Relaxed structures from a DFT study of the Σ37 (743)[-111] symmetric tilt grain boundary in CsCl-type IrAl

They can include metastable forms and reference structures, such as a clean host or a free molecule. Learned potentials proposed many of the starting structures, and made any amorphous part.

One form of the boundary (70 Al and 70 Ir atoms), relaxed in r2SCAN:
140
Lattice="5.1851 0 0 1.7284 14.8679 0 0 0 24.9644" pbc="T T T"
Al 3.485 11.787 0.159
Ir 6.058 11.774 0.15
Al 3.445 7.593 0.377
Ir 6.034 7.596 0.377
Al 3.413 3.346 0.539
Ir 0.837 3.363 0.532
Ir 2.628 13.971 1.069
Al 5.202 13.964 1.117
Ir 2.586 9.791 1.535
Ir 2.553 5.592 1.643
Al 5.187 9.804 1.556
Al 5.156 5.586 1.663
Ir 2.568 1.327 1.896
Al 5.135 1.308 1.918
Ir 4.314 11.971 2.638
Al 1.753 11.976 2.68
Ir 4.302 7.778 2.817
Al 1.679 3.536 2.921
Ir 4.266 3.575 2.878
Al 1.705 7.793 2.852
Ir 6.04 14.17 3.457
Al 3.458 14.139 3.826
Ir 0.845 5.724 4.087
Al 3.439 5.714 4.101
Al 3.447 9.995 4.125
Ir 6.03 9.978 4.069
Ir 0.83 1.543 4.179
Al 3.406 1.461 4.247
Ir 2.577 3.648 5.236
Ir 2.574 7.838 5.244
Ir 2.553 12.188 5.232
Al 5.152 12.318 5.236
Al 5.168 3.657 5.254
Al 5.162 7.837 5.266
Al 1.722 1.411 6.442
Ir 4.284 1.681 6.507
Al 1.668 5.668 6.595
Ir 4.255 5.711 6.589
Al 1.691 9.945 6.619
Ir 4.285 9.799 6.669
Al 1.641 14.08 6.906
Ir 4.26 13.961 7.21
Ir 2.571 3.495 7.896
Al 5.175 3.532 7.86
Ir 2.582 7.682 7.994
Al 5.165 7.698 7.957
Al 5.201 11.834 8.098
Ir 2.59 11.869 8.152
Al 3.383 1.189 8.733
Ir 0.817 1.251 8.784
Ir 0.852 5.519 9.108
Al 3.448 5.514 9.08
Al 3.463 9.714 9.2
Ir 6.051 9.69 9.244
Al 3.448 13.889 9.58
Ir 6.048 13.891 9.613
Al 1.68 3.268 10.197
Ir 4.291 3.288 10.233
Al 1.731 7.507 10.401
Ir 4.321 7.497 10.428
Al 1.752 11.7 10.576
Ir 4.333 11.691 10.615
Ir 2.564 1.064 11.147
Al 5.149 1.065 11.157
Al 5.172 5.285 11.54
Ir 2.584 5.288 11.551
Ir 2.61 9.494 11.713
Al 5.211 9.498 11.695
Ir 2.597 13.722 12.022
Al 5.205 13.726 12.016
Ir 0.856 3.093 12.632
Al 3.428 3.081 12.641
Ir 0.879 7.271 12.859
Al 3.469 7.275 12.859
Al 3.5 11.521 13.021
Ir 6.077 11.505 13.014
Al 1.711 0.904 13.599
Ir 4.285 0.897 13.551
Al 1.727 5.064 14.038
Ir 4.328 5.077 14.017
Al 1.758 9.282 14.145
Ir 4.36 9.276 14.125
Ir 4.345 13.541 14.378
Al 1.778 13.56 14.4
Ir 2.599 2.897 15.12
Al 5.16 2.892 15.162
Ir 2.612 7.09 15.299
Al 5.208 7.075 15.334
Ir 2.648 11.293 15.361
Al 5.235 11.332 15.403
Ir 0.874 0.698 15.94
Al 3.456 0.729 16.308
Ir 0.884 4.89 16.551
Al 3.466 4.872 16.607
Ir 6.069 9.144 16.57
Al 3.475 9.154 16.584
Ir 6.084 13.325 16.661
Al 3.507 13.407 16.729
Al 1.761 2.55 17.718
Ir 4.361 2.68 17.715
Al 1.751 7.031 17.748
Ir 4.339 7.03 17.727
Al 1.745 11.211 17.736
Ir 4.337 11.22 17.718
Al 5.192 13.457 18.924
Ir 2.629 13.186 18.989
Al 5.223 4.923 19.102
Ir 2.659 9.157 19.071
Al 5.246 9.2 19.077
Ir 2.629 5.069 19.152
Al 5.273 0.788 19.388
Ir 2.654 0.907 19.692
Al 1.738 11.336 20.343
Al 1.748 7.17 20.439
Ir 4.342 11.373 20.378
Ir 4.332 7.186 20.476
Al 1.713 3.034 20.581
Ir 4.324 2.999 20.635
Al 3.531 13.679 21.215
Ir 6.096 13.617 21.266
Ir 6.061 9.349 21.59
Al 3.466 9.354 21.562
Ir 0.863 5.178 21.727
Al 3.45 5.154 21.683
Ir 0.865 0.977 22.095
Al 3.465 0.979 22.062
Ir 2.623 11.58 22.715
Al 5.233 11.599 22.679
Ir 2.593 7.371 22.91
Al 5.182 7.361 22.883
Ir 2.581 3.176 23.097
Al 5.161 3.168 23.058
Al 1.764 13.803 23.639
Ir 4.349 13.804 23.629
Al 1.741 9.583 24.022
Ir 4.329 9.58 24.034
Al 1.703 5.37 24.178
Ir 4.304 5.374 24.195
Al 1.708 1.142 24.498
Ir 4.317 1.146 24.505

One form of the boundary (68 Al and 68 Ir atoms), relaxed in r2SCAN:
136
Lattice="5.1851 0 0 1.7284 14.8679 0 0 0 24.3335" pbc="T T T"
Ir 1.747 11.469 0.18
Al 4.362 11.486 0.165
Ir 1.762 7.167 0.405
Al 4.342 7.175 0.383
Ir 1.741 2.942 0.575
Al 4.321 2.929 0.556
Al 6.041 13.683 1.043
Ir 3.427 13.677 1.093
Ir 3.47 9.437 1.511
Al 6.076 9.449 1.507
Al 0.866 5.145 1.667
Ir 3.471 5.143 1.668
Al 0.854 0.96 2.047
Ir 3.454 0.968 2.041
Al 2.604 11.682 2.558
Ir 5.181 11.673 2.555
Al 2.596 7.406 2.794
Ir 5.184 7.408 2.779
Al 2.573 3.138 3.047
Ir 5.184 3.139 3.035
Ir 1.707 13.848 3.554
Al 4.31 13.851 3.57
Ir 1.722 9.656 3.883
Al 4.324 9.669 3.905
Ir 1.712 5.378 4.035
Al 4.29 5.362 4.069
Ir 1.716 1.147 4.524
Al 4.293 1.14 4.565
Ir 3.438 11.858 5.007
Al 6.039 11.883 5.048
Al 6.045 7.648 5.21
Ir 3.449 7.651 5.182
Ir 3.418 3.353 5.427
Al 0.799 3.294 5.482
Al 2.577 13.988 6.104
Ir 5.146 14.034 6.052
Ir 5.168 9.841 6.282
Al 2.574 9.856 6.318
Al 2.597 5.645 6.393
Ir 5.172 5.602 6.353
Ir 5.112 1.245 6.958
Al 2.496 1.326 7.313
Ir 1.672 11.962 7.59
Al 4.267 12.118 7.635
Ir 1.695 3.788 7.72
Ir 1.668 7.842 7.669
Al 4.27 7.793 7.666
Al 4.309 3.521 7.788
Al 2.581 5.764 8.988
Ir 5.175 5.751 9.007
Al 2.568 9.981 8.989
Ir 5.163 9.98 9.013
Ir 5.133 14.33 9.039
Al 2.54 14.49 9.016
Al 0.816 3.53 9.978
Ir 3.425 3.636 10.059
Al 6.033 7.833 10.135
Al 6.033 12.141 10.141
Ir 3.44 7.842 10.15
Ir 3.429 12.12 10.197
Al 4.31 1.378 10.525
Ir 1.712 1.395 10.842
Al 4.278 5.629 11.308
Ir 1.677 5.666 11.351
Ir 1.708 9.91 11.423
Al 4.297 9.929 11.388
Al 4.341 14.09 11.629
Ir 1.716 14.085 11.674
Al 2.551 3.382 12.332
Ir 5.167 3.399 12.347
Al 2.571 7.693 12.55
Ir 5.151 7.701 12.572
Al 2.592 11.939 12.723
Ir 5.172 11.925 12.742
Al 0.873 1.184 13.209
Ir 3.486 1.191 13.259
Al 0.837 5.418 13.673
Ir 3.444 5.431 13.678
Ir 3.442 9.724 13.835
Al 6.048 9.723 13.834
Ir 3.46 13.9 14.207
Al 6.059 13.908 14.213
Ir 1.733 3.195 14.722
Al 4.309 3.186 14.725
Ir 1.729 7.46 14.946
Al 4.318 7.461 14.961
Ir 1.73 11.729 15.202
Al 4.341 11.73 15.214
Al 2.603 1.017 15.737
Ir 5.207 1.02 15.721
Ir 5.191 5.211 16.05
Al 2.59 5.199 16.072
Al 2.624 9.506 16.236
Ir 5.201 9.49 16.202
Al 2.62 13.728 16.731
Ir 5.198 13.721 16.691
Al 0.874 2.985 17.215
Ir 3.476 3.01 17.174
Ir 3.464 7.216 17.349
Al 0.868 7.219 17.377
Ir 3.495 11.515 17.594
Al 6.115 11.574 17.649
Ir 1.767 0.834 18.218
Al 4.336 0.88 18.271
Ir 1.745 5.027 18.449
Al 4.339 5.012 18.485
Ir 1.741 9.266 18.519
Al 4.316 9.223 18.559
Ir 1.801 13.623 19.125
Al 4.418 13.542 19.48
Al 2.646 2.75 19.801
Ir 5.241 2.905 19.757
Ir 5.246 7.026 19.836
Al 2.643 7.075 19.833
Ir 5.219 11.08 19.886
Al 2.605 11.346 19.955
Al 4.374 0.378 21.183
Ir 1.781 0.538 21.206
Ir 1.751 4.888 21.179
Al 4.346 4.887 21.156
Ir 1.738 9.117 21.173
Al 4.332 9.104 21.155
Al 6.097 11.338 22.145
Ir 3.489 11.231 22.226
Al 0.881 2.726 22.308
Al 0.88 7.035 22.302
Ir 3.474 7.026 22.317
Ir 3.485 2.748 22.364
Al 2.603 13.49 22.692
Ir 5.202 13.473 23.008
Al 2.635 9.239 23.475
Ir 5.236 9.202 23.518
Al 2.616 4.939 23.555
Ir 5.206 4.958 23.589
Al 2.573 0.778 23.796
Ir 5.197 0.782 23.841

One form of the boundary (70 Al and 70 Ir atoms), relaxed in r2SCAN:
140
Lattice="5.1851 0 0 1.7284 14.8679 0 0 0 25.0172" pbc="T T T"
Ir 5.242 6.542 0.019
Al 2.639 6.538 0.146
Al 2.603 2.386 0.449
Ir 5.19 2.352 0.428
Ir 1.72 13.028 0.578
Al 4.311 13.021 0.586
Ir 1.746 8.778 0.906
Al 4.326 8.691 0.964
Ir 1.758 4.532 1.515
Al 4.384 4.578 1.568
Ir 1.718 0.345 1.735
Al 4.326 0.35 1.748
Ir 3.438 11.022 1.868
Al 6.039 11.011 1.869
Ir 3.451 6.7 2.54
Al 0.878 2.53 2.946
Ir 3.462 2.473 2.904
Al 2.576 13.178 3.021
Ir 5.168 13.205 2.982
Al 2.639 8.986 3.232
Ir 5.179 9.105 3.226
Al 0.976 6.852 3.609
Al 2.632 4.641 4.047
Ir 5.2 4.647 4.03
Ir 5.184 0.445 4.234
Ir 1.668 11.169 4.237
Al 2.592 0.433 4.258
Al 4.261 11.145 4.281
Ir 1.744 2.537 5.417
Al 4.307 2.59 5.429
Al 4.164 8.658 5.407
Ir 3.433 13.202 5.408
Al 6.02 13.197 5.422
Ir 1.59 8.728 5.467
Al 2.553 6.612 6.286
Ir 5.116 6.582 6.338
Al 2.527 10.917 6.627
Ir 5.106 11.044 6.664
Al 0.802 0.339 6.776
Ir 3.398 0.282 6.808
Al 0.793 4.354 6.979
Ir 3.372 4.35 7.137
Ir 3.35 8.707 7.762
Al 5.913 8.699 7.754
Ir 3.425 12.93 8.095
Al 6.012 12.95 8.071
Al 4.316 2.242 8.229
Ir 1.725 2.249 8.257
Al 4.245 6.439 8.638
Ir 1.667 6.474 8.703
Ir 1.679 10.72 9.117
Al 4.268 10.719 9.089
Al 2.585 0.07 9.318
Ir 5.176 0.065 9.341
Al 2.589 4.274 9.577
Ir 5.173 4.262 9.608
Ir 5.095 8.517 10.136
Al 2.506 8.501 10.155
Al 2.561 12.709 10.476
Ir 5.16 12.717 10.5
Al 0.87 2.066 10.663
Ir 3.457 2.054 10.691
Al 0.832 6.303 11.067
Ir 3.424 6.293 11.06
Ir 3.417 10.52 11.563
Al 6.001 10.51 11.564
Ir 3.454 14.711 11.798
Al 6.047 14.706 11.789
Ir 1.738 4.071 12.017
Al 4.339 4.097 12.02
Ir 1.671 8.326 12.527
Al 4.274 8.33 12.654
Ir 1.724 12.516 12.937
Al 4.311 12.482 12.958
Al 2.602 1.847 13.095
Ir 5.193 1.84 13.087
Ir 5.167 6.089 13.415
Al 2.588 6.176 13.472
Ir 5.156 10.336 14.024
Al 2.529 10.29 14.077
Ir 5.195 14.523 14.244
Al 2.587 14.518 14.257
Ir 3.475 3.846 14.377
Al 0.874 3.857 14.377
Ir 3.462 8.168 15.049
Ir 3.451 12.395 15.413
Ir 1.746 1.663 15.491
Al 4.337 1.69 15.529
Al 6.036 12.338 15.454
Ir 1.735 5.763 15.735
Al 4.274 5.882 15.741
Al 5.937 8.016 16.118
Ir 1.714 10.221 16.539
Al 4.282 10.226 16.556
Ir 5.245 3.699 16.746
Ir 1.73 14.422 16.743
Al 2.652 3.723 16.789
Al 4.321 14.435 16.767
Al 0.893 1.671 17.931
Ir 3.48 1.665 17.916
Al 2.749 6.21 17.916
Al 2.606 12.278 17.938
Ir 5.169 12.33 17.925
Ir 5.323 6.14 17.975
Ir 1.797 8.286 18.847
Al 4.361 8.256 18.794
Al 4.386 3.951 19.136
Ir 1.807 3.824 19.172
Al 6.112 14.529 19.285
Ir 3.515 14.586 19.317
Al 6.121 10.514 19.487
Ir 3.541 10.518 19.645
Al 1.001 6.169 20.263
Ir 3.564 6.16 20.27
Al 0.902 1.918 20.58
Ir 3.488 1.938 20.604
Al 2.597 12.626 20.738
Ir 5.188 12.619 20.765
Al 2.668 8.429 21.147
Ir 5.247 8.394 21.211
Al 2.645 4.149 21.597
Ir 5.235 4.148 21.625
Ir 1.737 14.803 21.85
Al 4.328 14.798 21.826
Ir 1.741 10.606 22.117
Al 4.324 10.594 22.086
Ir 1.819 6.351 22.645
Al 4.407 6.367 22.664
Ir 1.754 2.151 23.009
Al 4.352 2.159 22.985
Ir 3.456 12.813 23.2
Al 6.043 12.802 23.171
Ir 3.49 8.575 23.568
Al 6.081 8.565 23.575
Ir 3.497 4.348 24.071
Al 0.912 4.358 24.073
Al 0.867 0.162 24.297
Ir 3.459 0.157 24.306
Al 2.574 10.771 24.528
Ir 5.175 10.797 24.525

One form of the boundary (72 Al and 72 Ir atoms), relaxed in r2SCAN:
144
Lattice="5.1851 0 0 1.7284 14.8679 0 0 0 25.6371" pbc="T T T"
Al 2.617 11.836 0.217
Ir 5.233 11.841 0.164
Ir 5.171 7.683 0.637
Al 2.588 7.693 0.65
Al 2.56 3.487 0.802
Ir 5.143 3.493 0.785
Al 4.268 14.048 1.033
Ir 1.705 14.078 1.017
Ir 1.723 9.854 1.731
Al 4.347 9.868 1.775
Ir 1.706 5.676 1.933
Ir 1.662 1.47 2.041
Al 4.294 5.688 1.967
Al 4.268 1.432 2.06
Ir 3.445 12.056 2.559
Al 6.045 12.023 2.933
Al 0.841 3.609 3.248
Ir 3.429 3.618 3.222
Ir 3.438 7.876 3.182
Al 6.042 7.888 3.219
Ir 5.141 14.306 3.281
Al 2.531 14.211 3.371
Ir 5.158 10.053 4.349
Al 2.57 10.202 4.34
Al 2.502 1.528 4.406
Ir 5.116 1.535 4.404
Ir 5.178 5.746 4.359
Al 2.58 5.763 4.381
Al 6.068 14.098 5.531
Ir 3.445 14.251 5.627
Al 4.273 3.64 5.721
Ir 1.675 3.676 5.723
Al 4.264 7.845 5.746
Ir 1.675 7.725 5.78
Al 4.246 11.844 6.064
Ir 1.677 11.771 6.321
Al 0.761 1.387 6.721
Ir 3.375 1.411 6.683
Al 2.549 5.669 7.094
Ir 5.152 5.661 7.118
Al 2.596 9.686 7.267
Ir 5.182 9.716 7.315
Al 2.485 13.788 7.797
Ir 5.09 13.836 7.834
Al 0.821 3.539 8.197
Ir 3.396 3.548 8.228
Ir 3.447 7.606 8.438
Al 6.047 7.617 8.406
Al 6.039 11.699 8.727
Ir 3.45 11.679 8.78
Al 4.341 1.167 9.034
Ir 1.729 1.238 9.058
Ir 1.702 5.473 9.604
Al 4.302 5.456 9.567
Al 4.34 9.549 9.804
Ir 1.731 9.55 9.848
Ir 1.726 13.797 10.154
Al 4.303 13.804 10.151
Al 2.548 3.223 10.593
Ir 5.138 3.228 10.575
Al 2.599 7.406 10.948
Ir 5.183 7.401 10.967
Al 2.61 11.569 11.179
Ir 5.202 11.566 11.197
Al 0.889 1.002 11.474
Ir 3.47 0.992 11.489
Al 0.839 5.21 12.048
Ir 3.445 5.225 12.044
Ir 3.478 9.37 12.307
Al 6.071 9.372 12.302
Ir 3.483 13.611 12.513
Al 6.081 13.624 12.521
Ir 1.681 3.027 12.982
Al 4.296 3.031 13.036
Ir 1.743 7.185 13.455
Al 4.326 7.175 13.469
Ir 1.77 11.375 13.603
Al 4.354 11.381 13.62
Ir 5.209 0.79 13.836
Al 2.646 0.82 13.852
Ir 5.19 5.013 14.55
Al 2.566 5 14.594
Al 2.62 9.18 14.786
Ir 5.208 9.192 14.752
Al 2.645 13.435 14.878
Ir 5.251 13.398 14.859
Ir 3.468 2.812 15.377
Al 0.869 2.844 15.752
Al 0.872 6.979 16.038
Ir 3.475 6.992 16
Ir 3.484 11.25 16.04
Ir 1.773 0.561 16.1
Al 6.073 11.259 16.067
Al 4.383 0.657 16.189
Al 4.343 4.666 17.158
Ir 1.755 4.815 17.168
Ir 1.736 9.122 17.177
Al 4.333 9.105 17.199
Ir 1.797 13.333 17.223
Al 4.412 13.34 17.225
Al 0.846 0.77 18.349
Ir 3.469 0.617 18.445
Al 2.641 11.227 18.54
Ir 5.239 11.192 18.541
Al 2.649 7.023 18.565
Ir 5.239 7.143 18.599
Al 2.667 3.024 18.882
Ir 5.237 3.097 19.14
Ir 3.538 13.457 19.502
Al 6.152 13.481 19.54
Ir 1.761 9.207 19.937
Al 4.364 9.198 19.912
Ir 1.731 5.152 20.134
Al 4.317 5.182 20.086
Al 4.429 1.08 20.615
Ir 1.823 1.032 20.653
Ir 3.518 11.32 21.046
Al 6.092 11.329 21.016
Al 0.867 7.251 21.225
Ir 3.466 7.262 21.257
Al 0.874 3.169 21.545
Ir 3.464 3.189 21.599
Ir 5.184 13.63 21.876
Al 2.573 13.7 21.853
Al 2.611 9.412 22.385
Ir 5.212 9.395 22.422
Al 2.574 5.319 22.623
Ir 5.183 5.318 22.666
Al 2.61 1.064 22.97
Ir 5.188 1.071 22.973
Ir 1.775 11.64 23.394
Al 4.366 11.645 23.411
Ir 1.73 7.467 23.785
Al 4.315 7.462 23.767
Ir 1.711 3.302 24.015
Al 4.303 3.299 23.998
Ir 3.443 13.876 24.308
Al 6.024 13.866 24.293
Ir 3.468 9.643 24.862
Al 6.075 9.658 24.866
Al 0.843 5.496 25.121
Ir 3.436 5.498 25.125
Al 0.832 1.244 25.34
Ir 3.43 1.257 25.331

The cleaved cell (70 Al and 70 Ir atoms), relaxed in r2SCAN:
140
Lattice="5.1851 0 0 1.7284 14.8679 0 0 0 37.9644" pbc="T T F"
Al 1.621 1.471 6.418
Ir 4.239 1.465 6.56
Al 1.648 14.085 7.223
Ir 4.238 14.163 7.445
Al 5.096 3.539 7.642
Ir 2.486 3.435 7.83
Al 5.152 7.644 8.067
Ir 2.56 7.637 8.198
Al 5.167 11.898 8.191
Ir 2.558 12.008 8.397
Al 3.357 1.287 8.809
Ir 0.761 1.284 8.877
Al 3.443 5.47 8.943
Ir 0.811 5.431 9.104
Al 3.457 9.741 9.123
Ir 6.023 9.723 9.334
Al 3.407 13.935 9.742
Ir 5.991 13.964 9.801
Al 1.689 3.292 10.18
Ir 4.283 3.287 10.237
Al 1.733 7.464 10.462
Ir 4.341 7.466 10.502
Al 1.736 11.705 10.691
Ir 4.333 11.701 10.749
Ir 2.53 1.101 11.239
Al 5.122 1.096 11.238
Al 5.202 5.281 11.519
Ir 2.618 5.272 11.602
Al 5.23 9.487 11.723
Ir 2.64 9.474 11.797
Al 5.174 13.737 12.132
Ir 2.579 13.745 12.151
Ir 0.852 3.101 12.685
Al 3.435 3.094 12.668
Ir 0.892 7.252 12.922
Al 3.485 7.26 12.904
Al 3.5 11.511 13.099
Ir 6.082 11.501 13.115
Ir 4.273 0.914 13.65
Al 1.695 0.918 13.681
Al 1.75 5.061 14.067
Ir 4.353 5.064 14.085
Al 1.779 9.268 14.192
Ir 4.388 9.262 14.202
Al 1.768 13.56 14.494
Ir 4.339 13.552 14.484
Ir 2.604 2.895 15.193
Al 5.171 2.894 15.215
Ir 2.63 7.075 15.36
Al 5.227 7.06 15.387
Ir 2.656 11.283 15.439
Al 5.242 11.321 15.477
Ir 0.867 0.706 16.049
Al 3.456 0.727 16.356
Ir 0.902 4.876 16.624
Al 3.487 4.864 16.645
Al 3.494 9.134 16.638
Ir 6.089 9.125 16.636
Ir 6.084 13.319 16.752
Al 3.506 13.393 16.811
Al 1.772 2.553 17.806
Ir 4.362 2.677 17.801
Al 1.771 7.002 17.805
Ir 4.355 7.007 17.79
Al 1.755 11.191 17.801
Ir 4.346 11.2 17.785
Al 5.196 13.441 19.007
Ir 2.668 9.122 19.127
Al 5.254 9.171 19.128
Ir 2.634 13.175 19.065
Al 5.245 4.888 19.174
Ir 2.654 5.002 19.209
Al 0.097 0.776 19.469
Ir 2.662 0.879 19.801
Al 1.741 11.314 20.395
Ir 4.351 11.354 20.432
Al 1.762 7.121 20.493
Ir 4.347 7.137 20.527
Al 1.73 2.998 20.689
Ir 4.339 2.965 20.734
Ir 6.11 13.613 21.34
Al 3.541 13.672 21.293
Al 3.475 9.318 21.597
Ir 6.072 9.312 21.621
Ir 0.88 5.133 21.803
Al 3.466 5.113 21.768
Ir 0.882 0.965 22.218
Al 3.486 0.966 22.189
Ir 2.635 11.573 22.745
Al 5.24 11.592 22.713
Ir 2.609 7.321 22.948
Al 5.196 7.315 22.932
Ir 2.6 3.146 23.226
Al 5.183 3.142 23.191
Al 1.778 13.817 23.713
Ir 4.363 13.814 23.707
Ir 4.342 9.546 24.03
Al 1.745 9.551 24.024
Al 1.717 5.322 24.272
Ir 4.319 5.327 24.278
Al 1.744 1.141 24.672
Ir 4.343 1.147 24.661
Al 3.486 11.795 25.12
Ir 6.07 11.789 25.096
Al 3.455 7.543 25.379
Ir 6.05 7.538 25.356
Ir 0.859 3.33 25.662
Al 3.443 3.322 25.692
Ir 2.635 14.004 26.108
Al 5.228 14.01 26.179
Ir 2.583 9.763 26.423
Al 5.17 9.77 26.447
Ir 2.564 5.542 26.695
Al 5.156 5.532 26.723
Ir 2.617 1.327 27.086
Al 5.195 1.318 27.158
Al 1.732 11.996 27.537
Ir 4.339 11.996 27.491
Ir 4.295 7.743 27.765
Al 1.714 7.75 27.854
Al 1.696 3.538 28.115
Ir 4.29 3.556 28.069
Ir 6.042 14.201 28.571
Ir 6.008 9.926 28.797
Al 3.415 9.958 28.848
Al 3.47 14.237 28.811
Al 3.398 5.724 29.144
Ir 0.808 5.756 29.09
Ir 0.855 1.632 29.463
Al 3.467 1.49 29.677
Ir 2.546 12.124 29.839
Al 5.158 12.235 30.044
Ir 2.525 7.936 30.251
Ir 2.517 3.722 30.434
Al 5.157 7.948 30.392
Al 5.104 3.664 30.685
Ir 4.266 10.147 31.098
Al 1.657 10.173 31.242
Ir 4.234 5.886 31.403
Al 1.642 5.852 31.546

The cleaved cell (70 Al and 70 Ir atoms), relaxed in r2SCAN:
140
Lattice="5.1851 0 0 1.7284 14.8679 0 0 0 37.9644" pbc="T T F"
Al 1.606 1.446 6.899
Ir 4.21 1.461 7.048
Al 1.627 5.656 7.243
Ir 4.215 5.643 7.4
Al 1.676 9.888 7.534
Ir 4.264 9.856 7.667
Al 1.659 14.108 7.732
Ir 4.231 14.175 7.954
Al 5.135 3.483 8.127
Ir 2.497 3.466 8.254
Al 5.167 7.689 8.398
Ir 2.529 7.672 8.561
Al 5.175 11.94 8.628
Ir 2.545 11.956 8.847
Al 3.388 1.273 9.315
Ir 0.791 1.308 9.368
Ir 0.839 5.472 9.711
Al 3.422 5.468 9.674
Al 3.451 9.698 9.926
Ir 6.053 9.693 9.966
Al 3.437 13.94 10.25
Ir 6.039 13.939 10.297
Al 1.707 3.289 10.669
Ir 4.3 3.29 10.753
Al 1.742 7.487 10.957
Ir 4.343 7.475 11.036
Al 1.758 11.722 11.214
Ir 4.353 11.715 11.279
Ir 2.555 1.098 11.741
Al 5.145 1.088 11.743
Ir 2.591 5.272 12.136
Al 5.179 5.271 12.117
Al 5.209 9.487 12.34
Ir 2.615 9.482 12.358
Ir 2.603 13.749 12.674
Al 5.201 13.753 12.657
Ir 0.868 3.097 13.209
Al 3.443 3.088 13.191
Al 3.485 7.264 13.446
Ir 0.901 7.253 13.475
Al 3.512 11.525 13.642
Ir 6.095 11.513 13.658
Al 1.714 0.918 14.2
Ir 4.288 0.917 14.159
Al 1.741 5.054 14.627
Ir 4.339 5.066 14.611
Ir 4.375 9.263 14.75
Al 1.771 9.272 14.766
Al 1.784 13.574 15.028
Ir 4.356 13.555 15.013
Ir 2.615 2.897 15.722
Al 5.176 2.894 15.746
Ir 2.633 7.073 15.91
Al 5.227 7.059 15.935
Ir 2.666 11.292 15.983
Al 5.249 11.329 16.022
Ir 0.882 0.709 16.558
Al 3.47 0.729 16.884
Ir 0.898 4.875 17.158
Al 3.484 4.859 17.203
Al 3.492 9.139 17.195
Ir 6.086 9.129 17.182
Ir 6.096 13.325 17.288
Al 3.518 13.413 17.353
Al 1.777 2.537 18.338
Ir 4.371 2.673 18.343
Ir 4.359 7.01 18.337
Al 1.761 11.197 18.346
Ir 4.352 11.209 18.328
Al 1.772 7.005 18.354
Al 5.2 13.45 19.543
Ir 2.639 13.179 19.606
Al 5.246 4.898 19.722
Ir 2.672 9.126 19.673
Al 5.257 9.181 19.681
Ir 2.653 5.013 19.752
Al 0.099 0.782 20.022
Ir 2.664 0.891 20.342
Al 1.742 11.323 20.939
Al 1.767 7.133 21.044
Ir 4.353 11.363 20.977
Ir 4.349 7.15 21.077
Al 1.73 3.014 21.228
Ir 4.338 2.981 21.276
Al 3.541 13.681 21.833
Ir 6.109 13.626 21.876
Al 3.484 9.331 22.153
Ir 6.083 9.324 22.169
Ir 0.887 5.15 22.349
Al 3.472 5.131 22.322
Al 3.48 0.982 22.725
Ir 0.878 0.98 22.752
Ir 2.633 11.582 23.289
Al 5.239 11.601 23.257
Ir 2.611 7.338 23.505
Al 5.2 7.33 23.481
Al 5.18 3.161 23.73
Ir 2.597 3.166 23.765
Al 1.768 13.823 24.249
Ir 4.356 13.83 24.238
Al 1.758 9.564 24.595
Ir 4.36 9.558 24.58
Al 1.728 5.347 24.837
Ir 4.333 5.346 24.826
Al 1.729 1.16 25.2
Ir 4.33 1.162 25.187
Ir 6.06 11.792 25.642
Al 3.478 11.799 25.655
Al 3.457 7.556 25.931
Ir 6.047 7.555 25.914
Al 3.432 3.346 26.219
Ir 0.846 3.356 26.198
Ir 2.619 14.017 26.635
Al 5.209 14.013 26.706
Ir 2.614 9.775 26.99
Al 5.2 9.783 27.067
Ir 2.583 5.557 27.255
Al 5.178 5.562 27.338
Ir 2.586 1.348 27.606
Al 5.165 1.349 27.658
Ir 4.321 11.998 28.017
Al 1.723 12.005 28.056
Al 1.7 7.753 28.35
Ir 4.301 7.756 28.313
Al 1.672 3.538 28.64
Ir 4.263 3.571 28.589
Ir 6.004 14.251 29.082
Al 3.45 14.223 29.291
Ir 5.989 9.975 29.451
Al 3.441 9.988 29.627
Ir 0.785 5.73 29.744
Al 3.423 5.76 29.881
Ir 0.78 1.574 29.969
Al 3.388 1.507 30.197
Ir 2.536 12.172 30.314
Al 5.136 12.207 30.444
Ir 2.505 7.926 30.612
Al 5.104 7.937 30.762
Ir 2.497 3.717 30.907
Al 5.073 3.693 31.066
